Relaxed surfaces of Cu2CdGeTe2Se2 (C2)

Miller indices refer to the conventional cell with roughly a = 13.0 Å, b = 6.0 Å, c = 6.0 Å, beta = 116.8°. A slab's termination, or an adsorbate's site, needn't be the most stable one. Unless it was free, the lattice is the bulk crystal's, which may come from another functional.

A (101) slab (5 Cd, 10 Cu, 5 Ge, 10 Se and 10 Te atoms), relaxed in r2SCAN+rVV10:
40
Lattice="5.9534 0 0 0 16.3849 0 0 0 22.9617" pbc="T T F"
Te 1.758 12.148 6.85
Te 1.546 0.399 7.221
Se 1.391 4.213 7.158
Se 1.526 8.187 7.281
Cu 0.544 10.206 7.837
Cd 0.426 14.273 7.888
Cu 0.22 2.393 8.055
Ge 0.643 6.181 8.119
Cu 2.552 4.377 9.239
Cu 2.614 12.628 9.201
Ge 3.053 0.325 9.311
Se 4.209 2.462 9.306
Te 4.533 10.801 9.307
Se 4.18 14.555 9.368
Cd 2.913 8.569 9.546
Te 4.494 6.147 9.601
Cu 5.756 14.531 11.153
Se 1.328 12.645 11.267
Te 1.469 0.113 11.415
Cd 5.767 2.415 11.481
Te 1.469 4.718 11.547
Ge 0.018 10.608 11.481
Se 1.328 8.57 11.694
Cu 5.756 6.684 11.808
Cd 2.913 12.646 13.416
Te 4.494 15.068 13.361
Se 4.18 6.66 13.594
Cu 2.552 0.453 13.723
Se 4.209 2.368 13.656
Ge 3.053 4.505 13.65
Te 4.533 10.414 13.654
Cu 2.614 8.587 13.761
Ge 0.643 15.034 14.843
Cu 0.22 2.437 14.907
Cd 0.426 6.942 15.073
Cu 0.544 11.009 15.125
Te 1.546 4.431 15.74
Se 1.526 13.028 15.681
Se 1.391 0.617 15.803
Te 1.758 9.067 16.112

A (42-1) slab (5 Cd, 10 Cu, 5 Ge, 10 Se and 10 Te atoms), relaxed in r2SCAN+rVV10 with the first 13 atoms held:
40
Lattice="7.1521 0 0 -2.6148 13.0332 0 0 0 24.9664" pbc="T T F"
Ge 0.792 4.065 10.884
Se 0.834 12.887 11.024
Cu 4.522 1.995 11.245
Te 4.139 10.684 11.544
Cd 0.919 0.122 11.81
Te 0.762 8.894 12.37
Cu 1.81 11.226 12.452
Se 4.23 6.901 12.605
Ge -1.754 8.973 13.061
Se 0.902 4.762 13.201
Cu 1.976 6.903 13.422
Te 4.208 2.559 13.721
Cd 5.525 5.031 13.987
Te 2.219 0.424 7.092
Te 3.253 11.741 7.839
Se -0.384 9.838 8.401
Se 3.495 7.827 8.544
Cu 0.161 0.61 8.569
Cd 3.401 2.183 8.681
Ge 0.825 11.807 8.765
Cu 4.479 9.875 9.119
Te -0.424 5.692 9.277
Cd 1.163 8.032 9.629
Cu 4.569 6.664 10.238
Se -0.379 1.95 10.395
Te 3.382 4.254 10.353
Te 0.814 0.801 14.547
Cu 1.907 3.164 14.686
Se 1.702 11.854 14.804
Cu -0.616 11.725 15.083
Ge 5.458 0.929 15.346
Se -1.603 9.619 15.436
Cd 2.924 9.737 15.641
Te 1.795 7.288 15.97
Cu -0.674 7.597 16.188
Te 5.355 5.498 16.803
Se 1.824 3.56 17.002
Cu -0.48 3.354 17.19
Se 5.32 1.513 17.556
Ge 2.781 5.6 17.896

A (221) slab (5 Cd, 10 Cu, 5 Ge, 10 Se and 10 Te atoms), relaxed in r2SCAN+rVV10 with the first 15 atoms held:
40
Lattice="7.0743 0 0 2.3303 13.087 0 0 0 25.1756" pbc="T T F"
Cu 2.674 2.407 10.592
Se 1.459 4.472 10.687
Cd 6.145 0.273 11.044
Se 4.927 2.612 11.41
Cu 4.917 11.17 11.574
Te 1.725 0.462 11.957
Ge 8.613 9.182 12.304
Te 7.242 11.381 12.619
Cu 5.092 7.373 12.784
Se 3.877 9.438 12.879
Cd 1.488 5.239 13.236
Se 7.344 7.578 13.602
Cu 5.004 3.05 13.766
Te 4.143 5.428 14.149
Ge 1.626 1.061 14.496
Ge 6.171 12.509 7.434
Te 5.847 3.613 7.565
Cu 7.319 1.681 7.948
Te 2.745 1.773 8.1
Se 8.527 12.769 8.445
Cu 2.655 10.891 8.969
Se 4.954 11.074 9.173
Cd 5.998 8.782 9.478
Te 1.67 8.706 9.667
Ge 6.183 4.175 10.02
Cu 2.458 6.39 9.984
Te 4.897 6.451 10.399
Se 4.06 1.087 14.93
Te 7.339 3.3 14.897
Cu 7.745 12.063 15.052
Cd 4.18 10.296 15.461
Se 2.836 12.596 15.867
Cu 7.456 8.105 15.99
Cd 3.788 3.041 16.467
Ge 4.117 6.383 16.643
Te 6.668 10.45 16.648
Cu 7.904 4.863 16.79
Te 2.691 8.491 17.039
Se 6.373 6.509 17.401
Se 2.887 4.773 18.008

A (51-1) slab (5 Cd, 10 Cu, 5 Ge, 10 Se and 10 Te atoms), relaxed in r2SCAN+rVV10 with the first 16 atoms held:
40
Lattice="8.4117 0 0 -4.1552 10.2358 0 0 0 25.3618" pbc="T T F"
Cd 6.328 1.569 10.834
Ge 2.279 1.439 10.922
Se 6.404 4.23 10.884
Te 2.197 4.042 11.101
Te 0.282 7.356 11.904
Cu 4.402 5.006 11.969
Se 4.211 7.396 11.966
Cu -0.026 4.823 12.097
Se 2.206 0.747 13.241
Cd -2.026 8.322 13.191
Ge 2.337 8.192 13.279
Te 6.411 0.559 13.458
Cu 0.204 1.523 14.326
Se 0.012 3.912 14.323
Te 4.495 3.872 14.261
Cu 4.187 1.34 14.454
Te 4.515 4.147 7.068
Se -0.031 4.341 7.213
Cu 0.097 2.35 8.21
Se 2.266 7.799 8.219
Cu 4.335 2.121 8.343
Ge -1.912 5.003 8.546
Cd 2.226 5.212 8.462
Te -1.994 7.561 8.54
Cu 0.343 8.148 9.481
Te 0.225 0.415 9.626
Cu 4.117 7.988 9.635
Se 4.16 0.404 9.772
Se 2.261 7.338 15.554
Ge -1.86 4.689 15.677
Cd 2.189 4.535 15.779
Te -1.878 7.31 15.859
Cu 4.28 8.306 16.167
Cu 0.317 8.494 16.156
Te 0.356 0.466 16.686
Se 4.121 0.482 16.695
Cd 6.351 1.628 17.289
Se 6.553 4.094 17.922
Te 2.254 3.763 18.388
Ge 2.358 1.126 18.465

A (51-1) slab (5 Cd, 10 Cu, 5 Ge, 10 Se and 10 Te atoms), relaxed in r2SCAN+rVV10 with the first 16 atoms held:
40
Lattice="8.4117 0 0 -4.1552 10.2358 0 0 0 25.3618" pbc="T T F"
Cd 6.328 1.569 10.834
Ge 2.279 1.439 10.922
Se 6.404 4.23 10.884
Te 2.197 4.042 11.101
Te 0.282 7.356 11.904
Cu 4.402 5.006 11.969
Se 4.211 7.396 11.966
Cu -0.026 4.823 12.097
Se 2.206 0.747 13.241
Cd -2.026 8.322 13.191
Ge 2.337 8.192 13.279
Te 6.411 0.559 13.458
Cu 0.204 1.523 14.326
Se 0.012 3.912 14.323
Te 4.495 3.872 14.261
Cu 4.187 1.34 14.454
Te 4.505 4.145 7.07
Se -0.032 4.336 7.211
Cu 0.111 2.347 8.212
Cu 4.32 2.117 8.342
Se 2.248 7.813 8.3
Ge -1.914 4.997 8.544
Cd 2.22 5.222 8.463
Te -2.008 7.552 8.527
Cu 0.277 8.148 9.482
Te 0.225 0.414 9.632
Cu 4.145 7.99 9.643
Se 4.159 0.403 9.778
Se 2.258 7.328 15.549
Ge -1.859 4.7 15.675
Cd 2.188 4.523 15.786
Te -1.88 7.318 15.853
Cu 4.273 8.306 16.164
Cu 0.321 8.495 16.155
Te 0.343 0.467 16.685
Se 4.13 0.483 16.696
Cd 6.347 1.653 17.297
Se 6.555 4.119 17.918
Ge 2.353 1.128 18.442
Te 2.266 3.755 18.398

A (331) slab (14 Cd, 28 Cu, 14 Ge, 28 Se and 28 Te atoms), relaxed in r2SCAN+rVV10 with the first 40 atoms held:
112
Lattice="14.1485 0 0 -2.3262 18.186 0 0 0 25.4692" pbc="T T F"
Se 1.372 13.244 10.885
Se 8.446 13.244 10.885
Cu 0.081 1.815 10.958
Cu 7.155 1.815 10.958
Cu 2.587 11.182 11.039
Cu 9.661 11.182 11.039
Te 6.294 4.222 11.052
Te 13.369 4.222 11.052
Cd -1.017 9.119 11.745
Cd 6.058 9.119 11.745
Se 4.839 11.484 11.827
Se 11.913 11.484 11.827
Ge 1.451 18.115 11.922
Ge 8.525 18.115 11.922
Te 2.407 2.15 11.97
Te 9.481 2.15 11.97
Se 6.116 0.252 12.462
Se 13.19 0.252 12.462
Cu 2.499 7.009 12.535
Cu 9.573 7.009 12.535
Te 1.638 9.416 12.629
Te 8.712 9.416 12.629
Cu -2.07 16.377 12.617
Cu 5.004 16.377 12.617
Cd 1.401 14.313 13.323
Cd 8.475 14.313 13.323
Se 0.183 16.679 13.404
Se 7.257 16.679 13.404
Ge 6.195 5.123 13.499
Ge 13.269 5.123 13.499
Te 4.825 7.344 13.547
Te 11.899 7.344 13.547
Se 1.459 5.446 14.04
Se 8.534 5.446 14.04
Cu 4.917 12.203 14.113
Cu 11.991 12.203 14.113
Cu 2.674 3.385 14.194
Cu 9.748 3.385 14.194
Te 4.056 14.61 14.206
Te 11.13 14.61 14.206
Ge 1.243 2.469 6.896
Te -0.371 4.646 7.327
Se 11.464 3.403 7.544
Se 3.479 3.179 7.613
Te -1.171 11.951 7.898
Te 5.527 11.678 8.009
Ge 10.89 7.66 8.348
Cu 4.851 1.503 8.426
Ge 3.774 7.538 8.414
Cu 11.985 1.396 8.537
Se 7.153 1.664 8.531
Cu 7.171 9.936 8.596
Cu 0.201 10.015 8.578
Se 0.152 1.112 8.682
Te 2.751 10.062 8.733
Te 9.661 10.043 8.757
Cd -0.992 17.102 9.151
Se -0.864 8.064 9.318
Cd 5.746 17.651 9.284
Se 6.15 7.957 9.353
Te 1.705 17.409 9.357
Te 8.557 17.439 9.355
Cu 0.252 5.935 9.476
Cu 2.385 15.099 10.006
Cu 9.344 15.151 9.958
Cd 10.716 3.861 10.068
Cd 3.571 3.959 10.112
Cu 7.484 6.199 10.085
Se 2.477 6.382 10.236
Se 9.777 6.369 10.247
Ge -0.979 12.843 10.254
Ge 6.076 12.858 10.268
Te 4.85 15.198 10.299
Te 11.813 15.107 10.381
Se 5.018 3.514 14.807
Cd 13.211 1.304 14.925
Se 11.993 3.672 14.92
Cd 6.555 1.196 14.95
Ge 1.489 10.212 15.092
Ge 8.564 10.248 15.08
Te 0.188 12.536 15.201
Te 7.25 12.55 15.209
Se 3.927 10.334 15.507
Se 11.007 10.343 15.483
Cu 0.433 17.356 15.725
Cu 7.338 17.57 15.701
Te 1.722 1.575 15.787
Cu 5.293 8.163 15.908
Cu 12.25 8.183 15.959
Te 8.965 1.826 16.063
Cd 9.089 6.814 16.239
Cu 4.267 4.743 16.612
Cd 1.665 6.61 16.578
Se 0.299 8.895 16.64
Se 7.446 8.857 16.639
Ge 4.079 15.794 16.597
Ge 11.131 15.808 16.595
Cu 12.506 4.862 16.837
Cd 3.639 12.465 16.763
Cd 10.773 12.467 16.773
Te 2.678 17.937 16.778
Te 9.641 17.916 16.812
Cu 0.769 14.314 16.897
Cu 7.84 14.307 16.914
Se -0.753 16.035 17.321
Se 6.336 16.053 17.283
Ge 2.418 3.446 17.45
Te 11.266 6.785 17.843
Te 4.179 6.883 17.779
Se 2.828 14.373 18.133
Se 9.905 14.359 18.132
Te 0.341 4.73 18.33

A (331) slab (14 Cd, 28 Cu, 14 Ge, 28 Se and 28 Te atoms), relaxed in r2SCAN+rVV10 with the first 40 atoms held:
112
Lattice="14.1485 0 0 -2.3262 18.186 0 0 0 25.4692" pbc="T T F"
Se 1.372 13.244 10.885
Se 8.446 13.244 10.885
Cu 0.081 1.815 10.958
Cu 7.155 1.815 10.958
Cu 2.587 11.182 11.039
Cu 9.661 11.182 11.039
Te 6.294 4.222 11.052
Te 13.369 4.222 11.052
Cd -1.017 9.119 11.745
Cd 6.058 9.119 11.745
Se 4.839 11.484 11.827
Se 11.913 11.484 11.827
Ge 1.451 18.115 11.922
Ge 8.525 18.115 11.922
Te 2.407 2.15 11.97
Te 9.481 2.15 11.97
Se 6.116 0.252 12.462
Se 13.19 0.252 12.462
Cu 2.499 7.009 12.535
Cu 9.573 7.009 12.535
Te 1.638 9.416 12.629
Te 8.712 9.416 12.629
Cu -2.07 16.377 12.617
Cu 5.004 16.377 12.617
Cd 1.401 14.313 13.323
Cd 8.475 14.313 13.323
Se 0.183 16.679 13.404
Se 7.257 16.679 13.404
Ge 6.195 5.123 13.499
Ge 13.269 5.123 13.499
Te 4.825 7.344 13.547
Te 11.899 7.344 13.547
Se 1.459 5.446 14.04
Se 8.534 5.446 14.04
Cu 4.917 12.203 14.113
Cu 11.991 12.203 14.113
Cu 2.674 3.385 14.194
Cu 9.748 3.385 14.194
Te 4.056 14.61 14.206
Te 11.13 14.61 14.206
Ge 1.231 2.483 6.893
Te -0.396 4.66 7.31
Se 11.447 3.406 7.545
Se 3.463 3.193 7.622
Te -1.089 12.008 7.877
Te 5.503 11.669 8.015
Cu 4.832 1.513 8.434
Ge 3.74 7.551 8.412
Ge 10.85 7.677 8.366
Cu 11.968 1.395 8.531
Se 7.137 1.666 8.535
Cu 7.146 9.926 8.607
Cu 0.185 10.011 8.582
Se 0.137 1.124 8.677
Te 2.752 10.091 8.721
Te 9.634 10.056 8.748
Cd -1.007 17.118 9.159
Se -0.882 8.068 9.309
Cd 5.735 17.657 9.297
Se 6.108 7.955 9.354
Te 1.694 17.409 9.358
Te 8.548 17.44 9.357
Cu 0.236 5.939 9.464
Cu 2.382 15.1 10.001
Cu 9.344 15.153 9.962
Cd 10.719 3.867 10.074
Cd 3.57 3.969 10.123
Cu 7.459 6.214 10.077
Se 2.456 6.386 10.237
Ge -0.973 12.846 10.249
Se 9.756 6.357 10.251
Ge 6.074 12.857 10.268
Te 4.847 15.197 10.301
Te 11.812 15.108 10.384
Se 5.017 3.522 14.816
Cd 13.212 1.309 14.93
Se 11.998 3.678 14.923
Cd 6.53 1.198 14.954
Ge 1.488 10.21 15.092
Ge 8.567 10.254 15.079
Te 0.188 12.534 15.2
Te 7.249 12.553 15.208
Se 3.927 10.339 15.504
Se 11.008 10.345 15.484
Cu 0.434 17.338 15.725
Cu 7.348 17.548 15.698
Te 1.725 1.564 15.774
Cu 5.303 8.192 15.895
Te 8.96 1.806 16.037
Cu 12.25 8.181 15.962
Cd 9.082 6.817 16.238
Cu 4.262 4.719 16.639
Cd 1.663 6.603 16.576
Se 0.299 8.893 16.64
Se 7.45 8.869 16.645
Ge 4.075 15.788 16.599
Ge 11.131 15.806 16.597
Cu 12.501 4.88 16.843
Cd 3.634 12.464 16.767
Cd 10.774 12.47 16.772
Te 2.673 17.928 16.784
Te 9.645 17.912 16.815
Cu 0.768 14.309 16.897
Cu 7.839 14.31 16.914
Se -0.756 16.029 17.325
Se 6.33 16.051 17.287
Ge 2.407 3.429 17.452
Te 11.256 6.795 17.847
Te 4.188 6.886 17.754
Se 2.823 14.369 18.137
Se 9.902 14.359 18.133
Te 0.342 4.728 18.33

A (31-2) slab (8 Cd, 16 Cu, 8 Ge, 16 Se and 16 Te atoms), relaxed in r2SCAN+rVV10 with the first 22 atoms held:
64
Lattice="10.9968 0 0 0.4548 14.297 0 0 0 24.7057" pbc="T T F"
Te 7.315 4.774 10.869
Te 7.542 11.922 10.869
Cd 1.031 5.785 10.966
Cd 1.258 12.934 10.966
Se 0.21 3.28 11.341
Se 0.437 10.429 11.341
Cu 4.932 4.535 11.771
Cu 5.16 11.684 11.771
Se 4.052 2.308 11.886
Se 4.279 9.457 11.886
Ge 9.013 3.46 12.353
Ge 9.241 10.609 12.353
Te 8.26 0.967 12.527
Te 8.488 8.116 12.527
Cu 1.822 2.253 12.787
Cu 2.05 9.401 12.787
Cd 5.638 0.962 13.547
Te 1.152 7.099 13.45
Cd 5.865 8.11 13.547
Te 1.38 14.248 13.45
Se 5.044 5.606 13.922
Se 5.272 12.754 13.922
Te 10.002 10.726 7.06
Te 10.084 4.264 7.622
Ge 0.594 12.704 7.735
Te 2.782 9.346 7.941
Te 2.444 2.083 7.962
Cu 2.689 11.797 8.333
Cu 3.069 4.348 8.435
Se 6.373 0.934 8.653
Se 6.619 7.976 8.703
Cd 7.938 2.994 8.808
Cd 7.982 10.149 8.806
Se 10.356 6.503 8.974
Cu 0.628 10.192 8.991
Cu 0.095 2.365 9.097
Se 10.17 0.041 9.251
Ge 4.198 1.267 9.691
Ge 4.482 8.44 9.697
Te 3.975 13.034 10.027
Te 3.689 5.959 10.1
Cu 8.353 7.024 10.179
Cu 8.403 14.243 10.153
Se 9.45 11.747 14.435
Se 9.013 4.654 14.477
Cu 9.791 7.203 14.534
Cu 10.007 14.171 14.469
Cu 6.718 4.233 14.841
Ge 2.871 5.806 15.037
Ge 3.073 12.923 15.04
Te 2.143 3.26 15.189
Te 2.514 10.319 15.196
Cu 7.188 12.049 15.202
Cd 10.411 2.723 15.63
Cd 10.781 9.646 15.589
Te 6.575 9.597 15.957
Te 6.063 2.165 16.125
Cu 4.267 8.675 16.146
Cu 3.675 1.494 16.182
Ge 7.911 14.171 16.272
Se 8.835 8.144 16.508
Se 9.72 0.482 16.776
Se 3.038 6.911 17.032
Se 3.107 13.931 17.078
